Relaxed surfaces of VLaO4 (Pbcn)

Miller indices refer to the conventional cell with roughly a = 5.1 Å, b = 12.0 Å, c = 5.3 Å. A slab's termination, or an adsorbate's site, needn't be the most stable one. Unless it was free, the lattice is the bulk crystal's, which may come from another functional.

A (102) slab (20 La, 80 O and 20 V atoms), relaxed in r2SCAN:
120
Lattice="11.4919 0 0 0 12.2084 0 0 0 30.2126" pbc="T T F"
O 10.947 11.657 7.842
O 9.724 9.294 8.546
O 8.469 3.553 9.128
O 2.824 8.443 9.102
V 10.536 10.722 9.072
La 11.009 7.639 9.456
O 0.397 9.822 9.828
O 1.498 6.232 10.022
O 7.541 6.068 10.051
V 8.637 4.795 10.245
O 10.271 5.464 10.189
O 1.382 0.275 10.287
V 2.9 7.27 10.293
O 6.644 0.145 10.443
O 4.469 6.662 10.405
O 9.718 11.652 10.361
La 8.623 1.566 10.479
La 2.579 10.419 10.477
O 11.033 2.356 10.778
O 5.058 10.036 10.767
V 0.685 1.26 11.455
La 6.371 7.618 11.45
O 9.945 8.416 11.454
V 6.244 11.057 11.463
O 4.339 3.602 11.555
La 0.634 4.518 11.557
O 8.486 3.844 11.696
O 2.616 8.317 11.662
O 7.507 9.953 11.86
O 1.841 2.354 12.107
O 2.654 5.592 12.533
La 9.835 10.689 12.616
O 2.72 11.778 12.597
O 8.392 0.476 12.659
V 4.186 4.781 12.713
O 8.352 6.615 12.681
O 11.374 0.437 12.762
O 5.678 5.695 12.821
O 11.385 6.517 12.77
V 9.873 7.389 12.82
La 4.139 1.606 12.911
O 5.552 11.733 12.914
O 0.807 9.868 13.112
O 6.51 2.357 13.31
O 11.287 3.726 13.814
O 5.594 8.477 13.769
La 7.631 4.585 13.887
La 1.892 7.594 13.895
V 1.925 10.905 13.855
V 7.661 1.304 13.987
O 4.073 3.772 14.11
O 9.844 8.511 14.083
O 3.042 9.822 14.546
O 8.805 2.391 14.619
O 9.68 5.706 14.898
O 3.898 6.573 14.942
O 9.628 11.764 14.925
O 3.897 0.457 15.056
La 11.151 1.522 15.065
V 11.136 4.796 15.135
V 5.408 7.413 15.077
La 5.393 10.686 15.147
O 1.156 11.751 15.157
O 6.916 0.444 15.287
O 1.154 5.635 15.27
O 6.864 6.503 15.315
O 7.739 9.817 15.594
O 2.011 2.387 15.667
O 6.7 3.697 16.129
O 0.98 8.436 16.103
V 8.883 10.904 16.225
La 3.16 4.614 16.318
La 8.913 7.624 16.326
V 3.127 1.303 16.358
O 10.95 3.731 16.443
O 5.257 8.482 16.398
O 10.034 9.851 16.903
O 4.245 2.34 17.1
O 10.992 0.475 17.299
La 0.914 10.602 17.302
V 6.671 4.819 17.393
O 5.159 5.691 17.443
O 10.866 6.514 17.392
O 8.192 5.594 17.532
V 0.866 7.428 17.5
O 5.17 11.772 17.451
O 2.332 0.43 17.616
La 6.709 1.519 17.597
O 8.152 11.732 17.553
O 2.398 6.617 17.679
O 3.211 9.855 18.106
O 9.037 2.255 18.352
O 8.058 8.364 18.517
O 2.436 3.891 18.551
V 10.3 1.151 18.749
La 4.418 7.691 18.656
O 0.713 8.606 18.657
O 6.599 3.792 18.758
La 10.173 4.59 18.763
V 4.367 10.949 18.758
O 11.486 2.172 19.445
O 5.511 9.852 19.434
La 2.473 1.79 19.735
La 7.921 10.642 19.733
O 0.583 5.546 19.807
O 9.9 12.064 19.77
O 6.826 0.557 19.852
V 2.152 4.938 19.92
O 3.67 11.934 19.926
O 6.273 6.744 20.024
V 7.907 7.414 19.967
O 3.554 5.976 20.191
O 9.003 6.141 20.161
O 4.655 2.386 20.384
La 5.535 4.569 20.757
V 6.008 1.486 21.141
O 2.229 3.766 21.111
O 8.075 8.656 21.084
O 6.82 2.914 21.667
O 5.597 0.552 22.371
